Relaxed structures: In0.5Al0.5As0.8125Sb0.1875/InP on In0.5Al0.5As(001)

Each layer is strained to the substrate's lattice, and an alloy is one quasirandom cell.

Bulk In0.5Al0.5As0.8125Sb0.1875, strained in its (001) plane (8 Al, 13 As, 8 In and 3 Sb atoms), relaxed in r2SCAN+rVV10:
32
Lattice="8.3099 0 0 0 8.3099 0 0 0 12.0727" pbc="T T T"
Al 4.106 8.306 0.598
In 0.051 0.062 0.701
Al 4.172 4.159 0.68
Al 8.273 4.096 0.772
As 2.097 4.112 2.032
As 2.222 0.041 2.142
As 6.192 4.21 2.14
Sb 6.102 8.239 2.274
In 2.203 6.194 3.627
In 2.133 2.117 3.746
Al 6.1 6.076 3.725
In 6.202 2.197 3.839
Sb 8.239 6.22 5.192
As 0.035 2.096 5.327
As 4.237 6.091 5.306
As 4.138 2.191 5.42
Al 4.174 4.16 6.841
In 4.192 8.283 6.81
In 8.276 0.043 6.935
In 8.297 4.123 6.96
As 2.226 4.242 8.307
As 6.085 4.134 8.411
As 2.119 8.239 8.412
As 6.186 0.033 8.523
Al 2.215 6.199 9.761
Al 6.095 6.212 9.784
In 2.122 2.13 9.861
Al 6.176 2.116 9.874
Sb 0.01 6.12 11.183
As 8.205 2.205 11.283
As 4.141 6.215 11.303
As 4.25 2.097 11.393

A superlattice of the two layers (12 Al, 19 As, 36 In, 24 P and 5 Sb atoms), relaxed in r2SCAN:
96
Lattice="8.3099 0 0 0 8.3099 0 0 0 35.794" pbc="T T T"
Al 4.08 0.021 0.627
Al 4.15 4.15 0.714
Al 8.293 4.175 0.728
In 0.054 8.303 0.73
As 2.08 4.136 2.05
As 6.208 4.213 2.114
As 2.214 0.03 2.177
Sb 6.091 8.253 2.276
In 2.108 2.128 3.742
Al 6.09 6.072 3.702
In 2.211 6.192 3.657
In 6.228 2.215 3.828
Sb 8.224 6.224 5.182
As 0.034 2.102 5.345
As 4.253 6.092 5.31
As 4.143 2.2 5.388
Al 4.179 4.155 6.828
In 4.197 8.296 6.79
In 8.272 0.037 6.933
In 8.297 4.138 6.959
As 2.234 4.242 8.294
As 6.082 4.133 8.399
As 2.126 8.239 8.398
As 6.182 0.034 8.515
Al 2.225 6.199 9.745
In 2.125 2.13 9.847
Al 6.092 6.209 9.767
Al 6.176 2.119 9.858
Sb 0.012 6.107 11.152
As 8.205 2.214 11.258
As 4.146 6.213 11.29
As 4.255 2.099 11.379
In 0.045 0.057 12.721
Al 4.176 4.159 12.74
Al 4.112 8.305 12.651
Al 8.271 4.095 12.828
As 2.099 4.107 14.082
As 2.208 0.043 14.16
As 6.193 4.21 14.209
Sb 6.118 8.228 14.316
In 2.189 6.207 15.648
In 2.127 2.1 15.782
Al 6.119 6.082 15.792
In 6.213 2.179 15.888
As 4.218 6.176 17.309
Sb 8.263 6.204 17.265
As 0.044 2.097 17.373
As 4.135 2.106 17.438
In 4.177 8.27 18.912
In 8.308 0.049 18.981
In 0.03 4.101 19.03
In 4.148 4.175 18.997
P 6.224 0 20.442
P 2.104 8.295 20.42
P 6.234 4.141 20.463
P 2.097 4.153 20.493
In 2.103 2.051 21.926
In 6.218 2.067 21.937
In 2.079 6.245 21.937
In 6.241 6.231 21.922
P 0.007 2.068 23.384
P 4.157 2.069 23.423
P 0.001 6.234 23.403
P 4.163 6.233 23.401
In 0.001 0.001 24.872
In 0.003 4.146 24.867
In 4.155 4.157 24.88
In 4.157 8.3 24.886
P 6.237 4.154 26.35
P 2.074 8.308 26.348
P 6.238 8.308 26.346
P 2.074 4.154 26.353
In 2.072 2.073 27.823
In 6.233 2.071 27.82
In 2.07 6.235 27.824
In 6.235 6.237 27.821
P 4.155 2.063 29.289
P 8.305 2.07 29.301
P 4.154 6.249 29.289
P 8.306 6.241 29.302
In 4.158 4.156 30.73
In 4.147 0.003 30.792
In 8.306 0.001 30.791
In 8.295 4.156 30.76
P 2.085 4.154 32.191
P 6.211 4.161 32.224
P 2.069 0.007 32.279
P 6.227 0.001 32.272
In 2.072 2.123 33.713
In 6.217 2.101 33.716
In 2.084 6.194 33.696
In 6.207 6.217 33.728
P 4.144 2.104 35.217
P 8.299 2.193 35.19
P 0.005 6.126 35.165
P 4.129 6.22 35.236
